Relaxed structures from a DFT study of Ag on Nb's site at the 1/2⟨111⟩ screw dislocation in Nb (Im-3m)

They can include metastable forms and reference structures, such as a clean host or a free molecule. Learned potentials proposed many of the starting structures, and made any amorphous part.

The defect in the dipole's cell (AgNb404), relaxed in PBEsol with the first 222 atoms held:
405
Lattice="20.0833 -20.8592 1.4861 20.0833 20.8592 -1.4861 0 0 8.5031" pbc="T T T"
Nb 20.99 17.399 -1.175
Nb 27.617 10.427 -0.593
Nb 15.645 8.146 -0.403
Nb 23.69 12.772 -0.394
Nb 19.699 5.807 -0.261
Nb 19.711 10.424 -0.332
Nb 19.703 15.042 -0.294
Nb 15.62 3.591 -0.241
Nb 6.013 5.881 -0.106
Nb 15.473 -1.025 0.122
Nb 10.142 3.651 0.221
Nb 10.147 8.156 0.206
Nb 4.822 -1.022 0.353
Nb 26.31 12.783 0.428
Nb 14.277 5.873 0.534
Nb 11.457 -8.085 0.644
Nb 11.462 -3.385 0.558
Nb 18.362 8.129 0.621
Nb 22.372 10.425 0.586
Nb 18.365 12.718 0.604
Nb 22.359 15.099 0.624
Nb 8.775 1.329 0.714
Nb 4.669 3.598 0.686
Nb 18.316 3.533 0.764
Nb 7.535 -5.726 0.917
Nb 14.212 1.311 0.86
Nb 8.76 5.883 1.038
Nb 18.024 -5.757 1.225
Nb 3.562 -3.392 1.203
Nb 7.447 -1.036 1.178
Nb 18.022 -15.104 1.255
Nb 22.016 -12.722 1.275
Nb 18.009 -10.43 1.293
Nb 14.088 -3.372 1.294
Nb 12.903 8.155 1.34
Nb 14.072 -8.076 1.438
Nb 25.001 10.426 1.438
Nb 3.401 1.272 1.47
Nb 12.898 3.611 1.486
Nb 17.011 10.423 1.508
Nb 24.991 15.132 1.475
Nb 17.003 5.857 1.586
Nb 21.045 8.102 1.573
Nb 21.047 12.747 1.558
Nb 10.149 -10.432 1.682
Nb 10.148 -5.739 1.67
Nb 10.145 -1.034 1.655
Nb 20.99 17.399 1.659
Nb 16.892 1.268 1.823
Nb 7.389 3.617 1.793
Nb 20.809 -19.681 2.008
Nb 6.207 -3.37 2.03
Nb 16.736 -3.391 2.119
Nb 12.847 -1.041 2.131
Nb 20.678 -15.047 2.173
Nb 20.67 -10.429 2.211
Nb 11.53 5.879 2.225
Nb 27.617 10.427 2.242
Nb 16.691 -12.777 2.273
Nb 24.733 -12.705 2.3
Nb 16.692 -8.084 2.259
Nb 2.158 -1.094 2.29
Nb 12.761 -5.727 2.421
Nb 6.077 1.315 2.434
Nb 15.645 8.146 2.431
Nb 23.69 12.772 2.44
Nb 12.764 -10.432 2.472
Nb 19.711 10.424 2.502
Nb 19.703 15.042 2.541
Nb 11.511 1.324 2.578
Nb 15.62 3.591 2.593
Nb 19.699 5.807 2.573
Nb 8.84 -8.084 2.707
Nb 6.013 5.881 2.729
Nb 8.831 -3.384 2.768
Nb 15.473 -1.025 2.956
Nb 10.147 8.156 3.04
Nb 19.392 -17.403 3.054
Nb 19.336 -8.107 3.14
Nb 10.142 3.651 3.055
Nb 23.371 -14.994 3.162
Nb 19.334 -12.752 3.156
Nb 15.388 -5.726 3.211
Nb 4.822 -1.022 3.187
Nb 15.38 -10.431 3.275
Nb 26.31 12.783 3.262
Nb 27.473 -12.699 3.39
Nb 11.462 -3.385 3.392
Nb 14.277 5.873 3.369
Nb 22.372 10.425 3.42
Nb 18.365 12.718 3.439
Nb 11.457 -8.085 3.478
Nb 8.775 1.329 3.548
Nb 4.669 3.598 3.52
Nb 18.362 8.129 3.456
Nb 22.359 15.099 3.459
Nb 18.316 3.533 3.599
Nb 14.212 1.311 3.694
Nb 7.535 -5.726 3.752
Nb 8.76 5.883 3.872
Nb 22.059 -17.322 4
Nb 3.562 -3.392 4.038
Nb 7.447 -1.036 4.012
Nb 18.022 -15.104 4.089
Nb 22.016 -12.722 4.109
Nb 18.009 -10.43 4.128
Nb 18.024 -5.757 4.059
Nb 14.088 -3.372 4.128
Nb 12.903 8.155 4.175
Nb 14.072 -8.076 4.272
Nb 3.401 1.272 4.305
Nb 12.898 3.611 4.321
Nb 17.011 10.423 4.342
Nb 25.001 10.426 4.272
Nb 24.991 15.132 4.309
Nb 17.003 5.857 4.421
Nb 21.044 8.102 4.407
Nb 21.047 12.747 4.392
Nb 10.149 -10.432 4.517
Nb 10.148 -5.739 4.504
Nb 10.145 -1.034 4.489
Nb 20.99 17.399 4.494
Nb 7.389 3.617 4.627
Nb 16.892 1.268 4.657
Nb 20.809 -19.681 4.843
Nb 6.207 -3.37 4.864
Nb 20.678 -15.047 5.007
Nb 20.67 -10.429 5.046
Nb 16.736 -3.391 4.953
Nb 12.847 -1.041 4.966
Nb 16.691 -12.777 5.107
Nb 24.733 -12.705 5.135
Nb 16.692 -8.084 5.093
Nb 2.158 -1.094 5.124
Nb 11.53 5.879 5.059
Nb 27.617 10.427 5.076
Nb 12.764 -10.432 5.306
Nb 12.761 -5.727 5.255
Nb 6.077 1.315 5.268
Nb 15.645 8.146 5.265
Nb 19.711 10.424 5.336
Nb 23.69 12.772 5.275
Nb 11.511 1.324 5.412
Nb 15.62 3.591 5.428
Nb 19.699 5.807 5.407
Nb 19.703 15.042 5.375
Nb 8.84 -8.084 5.541
Nb 8.831 -3.384 5.602
Nb 6.013 5.881 5.563
Nb 15.473 -1.025 5.79
Nb 19.392 -17.404 5.888
Nb 10.142 3.651 5.89
Nb 10.147 8.156 5.874
Nb 23.371 -14.994 5.996
Nb 19.334 -12.752 5.99
Nb 19.336 -8.107 5.975
Nb 15.388 -5.726 6.045
Nb 4.822 -1.022 6.022
Nb 15.38 -10.431 6.11
Nb 26.31 12.783 6.096
Nb 27.473 -12.699 6.225
Nb 11.462 -3.385 6.226
Nb 14.277 5.873 6.203
Nb 11.457 -8.085 6.313
Nb 18.362 8.129 6.29
Nb 22.372 10.425 6.254
Nb 18.365 12.718 6.273
Nb 22.359 15.099 6.293
Nb 8.775 1.329 6.382
Nb 18.316 3.533 6.433
Nb 4.669 3.598 6.355
Nb 14.212 1.311 6.529
Nb 7.535 -5.726 6.586
Nb 8.76 5.883 6.706
Nb 22.059 -17.322 6.834
Nb 7.447 -1.036 6.847
Nb 18.022 -15.104 6.923
Nb 22.016 -12.722 6.943
Nb 18.024 -5.757 6.894
Nb 3.562 -3.392 6.872
Nb 18.009 -10.43 6.962
Nb 14.088 -3.372 6.962
Nb 12.903 8.155 7.009
Nb 14.072 -8.075 7.106
Nb 3.401 1.272 7.139
Nb 25.001 10.426 7.107
Nb 24.991 15.132 7.143
Nb 12.898 3.611 7.155
Nb 21.045 8.102 7.242
Nb 17.011 10.423 7.177
Nb 21.047 12.747 7.226
Nb 10.148 -5.739 7.339
Nb 10.145 -1.034 7.324
Nb 17.003 5.857 7.255
Nb 10.149 -10.432 7.351
Nb 16.892 1.268 7.491
Nb 7.389 3.617 7.461
Nb 20.809 -19.681 7.677
Nb 6.207 -3.37 7.699
Nb 20.678 -15.047 7.841
Nb 16.736 -3.391 7.787
Nb 12.847 -1.041 7.8
Nb 16.691 -12.777 7.942
Nb 20.67 -10.429 7.88
Nb 16.692 -8.084 7.927
Nb 11.53 5.879 7.894
Nb 24.733 -12.705 7.969
Nb 2.158 -1.094 7.958
Nb 12.764 -10.432 8.14
Nb 12.761 -5.727 8.089
Nb 6.077 1.315 8.103
Nb 11.511 1.324 8.247
Nb 8.84 -8.084 8.375
Nb 8.831 -3.384 8.437
Nb 19.392 -17.403 8.723
Nb 23.371 -14.994 8.831
Nb 19.334 -12.752 8.824
Nb 19.336 -8.107 8.809
Nb 15.38 -10.431 8.944
Nb 15.388 -5.726 8.88
Nb 27.473 -12.699 9.059
Nb 22.059 -17.322 9.669
Nb 11.528 10.42 -0.651
Nb 23.687 8.083 -0.381
Nb 15.653 12.701 -0.421
Nb 34.165 3.354 -0.153
Nb 19.574 1.173 -0.069
Nb 19.569 19.678 -0.127
Nb 30.192 1.02 0.238
Nb 30.238 5.728 0.211
Nb 27.498 -3.639 0.424
Nb 36.972 -1.273 0.409
Nb 26.311 8.074 0.44
Nb 14.28 10.425 0.453
Nb 26.275 3.4 0.584
Nb 32.894 1.03 0.708
Nb 36.815 3.382 0.676
Nb 22.354 5.756 0.65
Nb 18.321 17.322 0.712
Nb 31.632 -5.903 0.845
Nb 22.251 1.084 0.854
Nb 26.202 -1.307 1.016
Nb 18.144 -1.096 1.015
Nb 32.847 5.718 0.958
Nb 22.081 -3.536 1.113
Nb 35.706 -3.595 1.192
Nb 31.59 -1.345 1.173
Nb 28.928 8.079 1.235
Nb 22.019 -8.133 1.26
Nb 28.916 3.372 1.31
Nb 12.913 12.689 1.333
Nb 14.072 -12.79 1.449
Nb 26.101 -10.429 1.43
Nb 26.106 -5.895 1.364
Nb 35.549 1.015 1.527
Nb 24.991 5.725 1.498
Nb 17.009 14.995 1.551
Nb 30.236 -8.173 1.683
Nb 30.28 -3.716 1.719
Nb 24.919 1.021 1.741
Nb 20.987 3.451 1.702
Nb 20.823 -1.186 1.94
Nb 34.373 -5.886 1.988
Nb 31.551 3.382 1.95
Nb 31.544 8.077 2.006
Nb 20.688 -5.811 2.141
Nb 24.789 -3.595 2.113
Nb 28.886 -1.359 2.133
Nb 11.53 10.418 2.183
Nb 24.738 -8.146 2.287
Nb 34.297 -1.316 2.288
Nb 27.625 5.729 2.289
Nb 38.221 1.09 2.426
Nb 15.655 12.698 2.414
Nb 28.853 -10.435 2.537
Nb 28.857 -5.9 2.508
Nb 27.543 1.032 2.535
Nb 23.688 8.084 2.452
Nb 23.635 3.393 2.587
Nb 34.169 3.358 2.68
Nb 19.572 19.677 2.707
Nb 19.571 1.174 2.764
Nb 32.992 -3.624 2.929
Nb 23.496 -1.274 2.888
Nb 19.399 -3.458 3.005
Nb 30.237 5.729 3.044
Nb 23.382 -5.852 3.131
Nb 30.215 1.015 3.066
Nb 15.389 -15.141 3.238
Nb 23.37 -10.426 3.208
Nb 27.501 -3.614 3.243
Nb 36.979 -1.273 3.244
Nb 26.31 8.077 3.275
Nb 14.282 10.42 3.288
Nb 27.482 -8.159 3.384
Nb 26.282 3.386 3.401
Nb 32.922 1.026 3.535
Nb 36.819 3.385 3.51
Nb 22.352 5.758 3.485
Nb 18.32 17.32 3.549
Nb 31.633 -5.905 3.695
Nb 22.247 1.089 3.688
Nb 26.181 -1.305 3.842
Nb 18.141 -1.095 3.848
Nb 32.849 5.719 3.796
Nb 22.078 -3.538 3.947
Nb 35.708 -3.597 4.028
Nb 31.584 -1.34 4.001
Nb 22.02 -8.131 4.096
Nb 28.916 3.384 4.148
Nb 28.928 8.077 4.069
Nb 26.107 -5.876 4.185
Nb 12.91 12.693 4.162
Nb 14.073 -12.788 4.285
Nb 26.101 -10.427 4.267
Nb 24.99 5.73 4.328
Nb 35.551 1.015 4.364
Nb 17.011 14.993 4.386
Nb 30.236 -8.172 4.515
Nb 30.238 -3.647 4.539
Nb 20.984 3.451 4.536
Nb 24.9 1.034 4.574
Nb 34.377 -5.883 4.822
Nb 20.818 -1.185 4.776
Nb 31.549 3.373 4.773
Nb 31.545 8.077 4.842
Nb 20.686 -5.808 4.975
Nb 24.78 -3.576 4.964
Nb 28.853 -1.299 4.97
Nb 11.529 10.421 5.018
Nb 24.74 -8.14 5.124
Nb 34.304 -1.319 5.11
Nb 27.621 5.727 5.124
Nb 15.652 12.7 5.248
Nb 28.857 -5.877 5.341
Nb 38.22 1.089 5.261
Nb 23.69 8.08 5.287
Nb 28.854 -10.43 5.372
Nb 27.505 1.103 5.356
Nb 23.635 3.395 5.42
Nb 34.168 3.356 5.517
Nb 19.57 19.677 5.542
Nb 19.569 1.174 5.6
Nb 23.483 -1.262 5.71
Nb 32.982 -3.619 5.769
Nb 19.396 -3.457 5.841
Nb 30.217 1.025 5.892
Nb 30.237 5.726 5.88
Nb 23.372 -10.423 6.041
Nb 23.387 -5.851 5.965
Nb 15.39 -15.141 6.072
Nb 27.509 -3.598 6.069
Nb 36.975 -1.273 6.082
Nb 26.313 8.075 6.109
Nb 14.282 10.42 6.12
Nb 27.48 -8.151 6.219
Nb 26.283 3.386 6.251
Nb 36.814 3.384 6.345
Nb 22.352 5.755 6.319
Nb 32.912 1 6.363
Nb 18.319 17.32 6.384
Nb 31.641 -5.919 6.512
Nb 22.243 1.088 6.527
Nb 32.847 5.714 6.631
Nb 26.168 -1.292 6.663
Nb 18.141 -1.095 6.683
Nb 22.077 -3.536 6.783
Nb 31.57 -1.36 6.828
Nb 22.021 -8.129 6.929
Nb 35.707 -3.595 6.86
Nb 28.929 8.08 6.903
Nb 26.12 -5.852 7.03
Nb 28.919 3.378 6.992
Nb 12.913 12.688 7.004
Nb 14.073 -12.791 7.119
Nb 26.102 -10.425 7.099
Nb 35.545 1.014 7.198
Nb 24.99 5.729 7.16
Nb 17.011 14.994 7.22
Nb 30.235 -8.171 7.353
Nb 30.268 -3.695 7.37
Nb 24.921 1.034 7.413
Nb 20.984 3.451 7.371
Nb 20.819 -1.187 7.616
Nb 31.541 3.356 7.619
Nb 34.377 -5.886 7.656
Nb 31.543 8.077 7.674
Nb 20.687 -5.81 7.809
Nb 24.786 -3.583 7.791
Ag 28.835 -1.348 7.803
Nb 34.276 -1.316 7.946
Nb 24.737 -8.145 7.95
Nb 27.624 5.733 7.959
Nb 38.218 1.088 8.094
Nb 28.854 -10.433 8.205
Nb 28.868 -5.879 8.172
Nb 27.522 1.081 8.206
Nb 23.638 3.39 8.254
Nb 23.522 -1.273 8.547
Nb 32.986 -3.619 8.589
Nb 19.4 -3.459 8.675
Nb 23.384 -5.856 8.798
Nb 15.387 -15.144 8.906
Nb 23.37 -10.426 8.876
Nb 27.479 -8.162 9.047

The defect in the dipole's cell (AgNb404), relaxed in PBEsol with the first 222 atoms held:
405
Lattice="20.0833 -20.8592 1.4861 20.0833 20.8592 -1.4861 0 0 8.5031" pbc="T T T"
Nb 20.99 17.399 -1.175
Nb 11.526 10.426 -0.655
Nb 15.645 8.146 -0.403
Nb 15.648 12.7 -0.422
Nb 23.69 12.772 -0.394
Nb 19.711 10.424 -0.332
Nb 19.703 15.042 -0.294
Nb 15.62 3.591 -0.241
Nb 6.013 5.881 -0.106
Nb 19.572 19.676 -0.13
Nb 15.473 -1.025 0.122
Nb 10.142 3.651 0.221
Nb 10.147 8.156 0.206
Nb 4.822 -1.022 0.353
Nb 26.31 12.783 0.428
Nb 14.277 5.873 0.534
Nb 14.278 10.423 0.451
Nb 11.457 -8.085 0.644
Nb 11.462 -3.385 0.558
Nb 18.362 8.129 0.621
Nb 18.365 12.718 0.604
Nb 22.359 15.099 0.624
Nb 8.775 1.329 0.714
Nb 4.669 3.598 0.686
Nb 18.322 17.317 0.713
Nb 7.535 -5.726 0.917
Nb 14.212 1.311 0.86
Nb 8.76 5.883 1.038
Nb 18.024 -5.757 1.225
Nb 3.562 -3.392 1.203
Nb 7.447 -1.036 1.178
Nb 18.022 -15.104 1.255
Nb 22.016 -12.722 1.275
Nb 18.009 -10.43 1.293
Nb 14.088 -3.372 1.294
Nb 12.903 8.155 1.34
Nb 26.103 -10.428 1.428
Nb 14.072 -8.076 1.438
Nb 3.401 1.272 1.47
Nb 12.898 3.611 1.486
Nb 17.011 10.423 1.508
Nb 24.991 15.132 1.475
Nb 17.003 5.857 1.586
Nb 21.047 12.747 1.558
Nb 17.01 14.989 1.551
Nb 10.148 -5.739 1.67
Nb 10.145 -1.034 1.655
Nb 20.99 17.399 1.659
Nb 7.389 3.617 1.793
Nb 20.809 -19.681 2.008
Nb 6.207 -3.37 2.03
Nb 16.736 -3.391 2.119
Nb 12.847 -1.041 2.131
Nb 20.678 -15.047 2.173
Nb 20.67 -10.429 2.211
Nb 11.53 5.879 2.225
Nb 11.526 10.426 2.18
Nb 16.691 -12.777 2.273
Nb 24.733 -12.705 2.3
Nb 16.692 -8.084 2.259
Nb 2.158 -1.094 2.29
Nb 12.761 -5.727 2.421
Nb 6.077 1.315 2.434
Nb 15.645 8.146 2.431
Nb 15.648 12.7 2.413
Nb 23.69 12.772 2.44
Nb 28.855 -10.43 2.534
Nb 19.711 10.424 2.502
Nb 19.703 15.042 2.541
Nb 11.511 1.324 2.578
Nb 15.62 3.591 2.593
Nb 8.84 -8.084 2.707
Nb 6.013 5.881 2.729
Nb 19.572 19.676 2.705
Nb 8.831 -3.384 2.768
Nb 15.473 -1.025 2.956
Nb 10.147 8.156 3.04
Nb 19.392 -17.403 3.054
Nb 19.336 -8.107 3.14
Nb 10.142 3.651 3.055
Nb 23.371 -14.994 3.162
Nb 19.334 -12.752 3.156
Nb 23.37 -10.428 3.205
Nb 15.388 -5.726 3.211
Nb 4.822 -1.022 3.187
Nb 15.38 -10.431 3.275
Nb 14.278 10.423 3.285
Nb 26.31 12.783 3.262
Nb 27.473 -12.699 3.39
Nb 11.462 -3.385 3.392
Nb 14.277 5.873 3.369
Nb 18.365 12.718 3.439
Nb 11.457 -8.085 3.478
Nb 8.775 1.329 3.548
Nb 4.669 3.598 3.52
Nb 18.362 8.129 3.456
Nb 22.359 15.099 3.459
Nb 18.322 17.317 3.547
Nb 14.212 1.311 3.694
Nb 7.535 -5.726 3.752
Nb 8.76 5.883 3.872
Nb 22.059 -17.322 4
Nb 3.562 -3.392 4.038
Nb 7.447 -1.036 4.012
Nb 18.022 -15.104 4.089
Nb 22.016 -12.722 4.109
Nb 18.009 -10.43 4.128
Nb 18.024 -5.757 4.059
Nb 14.088 -3.372 4.128
Nb 12.903 8.155 4.175
Nb 26.103 -10.428 4.262
Nb 14.072 -8.076 4.272
Nb 3.401 1.272 4.305
Nb 12.898 3.611 4.321
Nb 17.011 10.423 4.342
Nb 24.991 15.132 4.309
Nb 17.003 5.857 4.421
Nb 21.047 12.747 4.392
Nb 17.01 14.989 4.386
Nb 10.148 -5.739 4.504
Nb 10.145 -1.034 4.489
Nb 20.99 17.399 4.494
Nb 7.389 3.617 4.627
Nb 20.809 -19.681 4.843
Nb 6.207 -3.37 4.864
Nb 20.678 -15.047 5.007
Nb 20.67 -10.429 5.046
Nb 16.736 -3.391 4.953
Nb 12.847 -1.041 4.966
Nb 11.526 10.426 5.014
Nb 16.691 -12.777 5.107
Nb 24.733 -12.705 5.135
Nb 16.692 -8.084 5.093
Nb 2.158 -1.094 5.124
Nb 11.53 5.879 5.059
Nb 15.648 12.7 5.247
Nb 12.761 -5.727 5.255
Nb 6.077 1.315 5.268
Nb 15.645 8.146 5.265
Nb 19.711 10.424 5.336
Nb 23.69 12.772 5.275
Nb 28.855 -10.43 5.368
Nb 11.511 1.324 5.412
Nb 15.62 3.591 5.428
Nb 19.703 15.042 5.375
Nb 8.84 -8.084 5.541
Nb 19.572 19.676 5.539
Nb 8.831 -3.384 5.602
Nb 6.013 5.881 5.563
Nb 15.473 -1.025 5.79
Nb 19.392 -17.404 5.888
Nb 10.142 3.651 5.89
Nb 10.147 8.156 5.874
Nb 23.371 -14.994 5.996
Nb 19.334 -12.752 5.99
Nb 23.37 -10.427 6.039
Nb 19.336 -8.107 5.975
Nb 15.388 -5.726 6.045
Nb 4.822 -1.022 6.022
Nb 15.38 -10.431 6.11
Nb 14.278 10.423 6.12
Nb 26.31 12.783 6.096
Nb 27.473 -12.699 6.225
Nb 11.462 -3.385 6.226
Nb 14.277 5.873 6.203
Nb 11.457 -8.085 6.313
Nb 18.362 8.129 6.29
Nb 18.365 12.718 6.273
Nb 22.359 15.099 6.293
Nb 8.775 1.329 6.382
Nb 4.669 3.598 6.355
Nb 18.322 17.317 6.382
Nb 14.212 1.311 6.529
Nb 7.535 -5.726 6.586
Nb 8.76 5.883 6.706
Nb 22.059 -17.322 6.834
Nb 7.447 -1.036 6.847
Nb 18.022 -15.104 6.923
Nb 22.016 -12.722 6.943
Nb 18.024 -5.757 6.894
Nb 3.562 -3.392 6.872
Nb 18.009 -10.43 6.962
Nb 14.088 -3.372 6.962
Nb 12.903 8.155 7.009
Nb 26.103 -10.428 7.097
Nb 14.072 -8.075 7.106
Nb 3.401 1.272 7.139
Nb 24.991 15.132 7.143
Nb 12.898 3.611 7.155
Nb 17.011 10.423 7.177
Nb 21.047 12.747 7.226
Nb 17.01 14.989 7.22
Nb 10.148 -5.739 7.339
Nb 10.145 -1.034 7.324
Nb 17.003 5.857 7.255
Nb 7.389 3.617 7.461
Nb 20.809 -19.681 7.677
Nb 6.207 -3.37 7.699
Nb 20.678 -15.047 7.841
Nb 16.736 -3.391 7.787
Nb 12.847 -1.041 7.8
Nb 16.691 -12.777 7.942
Nb 20.67 -10.429 7.88
Nb 16.692 -8.084 7.927
Nb 11.53 5.879 7.894
Nb 24.733 -12.705 7.969
Nb 2.158 -1.094 7.958
Nb 12.761 -5.727 8.089
Nb 6.077 1.315 8.103
Nb 28.855 -10.43 8.202
Nb 11.511 1.324 8.247
Nb 8.84 -8.084 8.375
Nb 8.831 -3.384 8.437
Nb 19.392 -17.403 8.723
Nb 23.371 -14.994 8.831
Nb 19.334 -12.752 8.824
Nb 19.336 -8.107 8.809
Nb 15.38 -10.431 8.944
Nb 23.37 -10.427 8.874
Nb 15.388 -5.726 8.88
Nb 27.473 -12.699 9.059
Nb 22.059 -17.322 9.669
Nb 27.62 10.425 -0.592
Nb 23.687 8.089 -0.388
Nb 19.691 5.811 -0.263
Nb 23.627 3.398 -0.243
Nb 34.168 3.363 -0.166
Nb 19.56 1.174 -0.06
Nb 30.25 1.011 0.086
Nb 30.204 5.693 0.19
Nb 27.495 -3.585 0.433
Nb 36.982 -1.273 0.406
Nb 26.312 8.077 0.442
Nb 26.224 3.448 0.604
Nb 22.343 5.76 0.65
Nb 22.372 10.428 0.587
Nb 32.939 1.022 0.688
Nb 36.82 3.391 0.671
Nb 18.31 3.532 0.764
Nb 31.62 -5.892 0.856
Nb 22.24 1.09 0.855
Nb 32.828 5.703 0.949
Nb 18.136 -1.1 1.016
Nb 22.074 -3.531 1.117
Nb 26.201 -1.287 1.069
Nb 35.72 -3.606 1.193
Nb 31.623 -1.321 1.164
Nb 28.924 8.065 1.23
Nb 22.024 -8.13 1.262
Nb 28.881 3.335 1.287
Nb 12.906 12.694 1.324
Nb 14.065 -12.796 1.446
Nb 26.108 -5.859 1.354
Nb 25.004 10.428 1.437
Nb 35.557 1.022 1.517
Nb 24.971 5.754 1.515
Nb 21.042 8.107 1.571
Nb 10.15 -10.439 1.678
Nb 30.23 -8.163 1.678
Nb 30.256 -3.665 1.673
Nb 20.976 3.455 1.702
Nb 24.89 1.045 1.754
Nb 16.891 1.265 1.823
Nb 20.812 -1.186 1.942
Nb 31.522 3.358 1.906
Nb 34.369 -5.888 1.988
Nb 31.535 8.063 1.998
Nb 20.689 -5.813 2.144
Nb 24.768 -3.581 2.145
Nb 27.62 10.426 2.244
Nb 24.739 -8.143 2.288
Nb 28.932 -1.416 2.294
Nb 34.317 -1.326 2.277
Nb 27.61 5.702 2.284
Nb 38.225 1.091 2.42
Nb 12.762 -10.439 2.468
Nb 28.85 -5.884 2.506
Nb 23.69 8.081 2.454
Nb 27.552 0.998 2.57
Nb 23.637 3.39 2.593
Nb 19.694 5.81 2.572
Nb 34.173 3.363 2.669
Nb 19.569 1.173 2.765
Nb 33.004 -3.629 2.925
Nb 23.505 -1.256 2.884
Nb 30.268 1.01 2.923
Nb 19.4 -3.461 3.007
Nb 30.223 5.719 3.03
Nb 23.385 -5.851 3.134
Nb 15.384 -15.14 3.232
Nb 36.988 -1.274 3.24
Nb 27.488 -3.61 3.269
Nb 26.315 8.077 3.28
Nb 27.476 -8.157 3.379
Nb 26.286 3.353 3.417
Nb 22.372 10.43 3.42
Nb 32.939 1.019 3.516
Nb 36.823 3.391 3.505
Nb 22.348 5.755 3.491
Nb 18.31 3.532 3.597
Nb 31.623 -5.896 3.691
Nb 22.229 1.087 3.695
Nb 18.138 -1.097 3.849
Nb 32.834 5.706 3.783
Nb 26.186 -1.292 3.898
Nb 35.719 -3.606 4.028
Nb 22.077 -3.526 3.953
Nb 31.639 -1.348 4.007
Nb 22.022 -8.131 4.097
Nb 28.906 3.352 4.111
Nb 28.922 8.064 4.064
Nb 26.111 -5.859 4.192
Nb 12.907 12.693 4.16
Nb 14.066 -12.796 4.279
Nb 35.567 1.021 4.347
Nb 24.988 5.735 4.332
Nb 25.005 10.428 4.273
Nb 21.043 8.108 4.407
Nb 10.151 -10.439 4.512
Nb 30.232 -8.164 4.514
Nb 30.253 -3.651 4.516
Nb 20.978 3.459 4.532
Nb 24.917 1.037 4.592
Nb 16.887 1.266 4.656
Nb 31.546 3.374 4.742
Nb 34.372 -5.893 4.823
Nb 20.809 -1.192 4.772
Nb 31.536 8.068 4.834
Nb 20.689 -5.811 4.979
Nb 24.769 -3.577 4.969
Nb 24.739 -8.142 5.125
Nb 28.904 -1.348 5.108
Nb 34.316 -1.326 5.113
Nb 27.615 5.702 5.13
Nb 27.623 10.423 5.076
Nb 12.764 -10.436 5.302
Nb 28.852 -5.88 5.339
Nb 38.223 1.09 5.257
Nb 23.69 8.082 5.288
Nb 27.573 1.038 5.425
Nb 23.638 3.393 5.423
Nb 19.694 5.81 5.405
Nb 34.175 3.366 5.502
Nb 19.568 1.176 5.6
Nb 23.502 -1.254 5.731
Nb 30.341 1.02 5.738
Nb 33.005 -3.63 5.762
Nb 19.397 -3.461 5.84
Nb 30.227 5.724 5.854
Nb 23.39 -5.846 5.971
Nb 15.387 -15.137 6.067
Nb 27.49 -3.579 6.105
Nb 36.983 -1.276 6.075
Nb 26.31 8.071 6.111
Nb 27.477 -8.152 6.214
Nb 26.264 3.374 6.253
Nb 36.821 3.393 6.341
Nb 22.349 5.761 6.32
Nb 22.374 10.427 6.254
Nb 32.949 1.022 6.356
Nb 18.311 3.532 6.432
Nb 31.618 -5.887 6.522
Nb 22.201 1.093 6.511
Nb 32.834 5.709 6.623
Nb 26.186 -1.255 6.723
Nb 18.139 -1.097 6.685
Nb 22.078 -3.53 6.788
Nb 22.024 -8.128 6.931
Nb 35.72 -3.608 6.863
Nb 31.606 -1.351 6.851
Nb 28.911 3.342 6.942
Nb 28.923 8.067 6.9
Nb 26.111 -5.851 7.027
Nb 12.908 12.691 6.993
Nb 14.066 -12.794 7.116
Nb 25.006 10.431 7.106
Nb 35.563 1.021 7.182
Nb 24.991 5.722 7.173
Nb 21.042 8.107 7.24
Nb 10.152 -10.438 7.348
Nb 30.231 -8.161 7.348
Nb 30.251 -3.654 7.343
Nb 24.798 1.049 7.4
Nb 20.973 3.462 7.372
Nb 16.889 1.266 7.489
Nb 20.805 -1.19 7.611
Nb 31.53 3.358 7.577
Nb 34.368 -5.889 7.657
Nb 31.534 8.065 7.673
Nb 20.689 -5.81 7.813
Nb 24.782 -3.543 7.809
Nb 28.888 -1.324 7.946
Nb 34.31 -1.325 7.947
Nb 24.74 -8.141 7.958
Nb 27.605 5.711 7.959
Nb 12.764 -10.437 8.137
Nb 38.226 1.091 8.091
Nb 28.849 -5.876 8.174
Ag 27.431 1.101 8.25
Nb 33.001 -3.625 8.595
Nb 23.493 -1.25 8.56
Nb 19.397 -3.461 8.676
Nb 23.388 -5.846 8.8
Nb 15.386 -15.137 8.903
Nb 27.476 -8.155 9.046
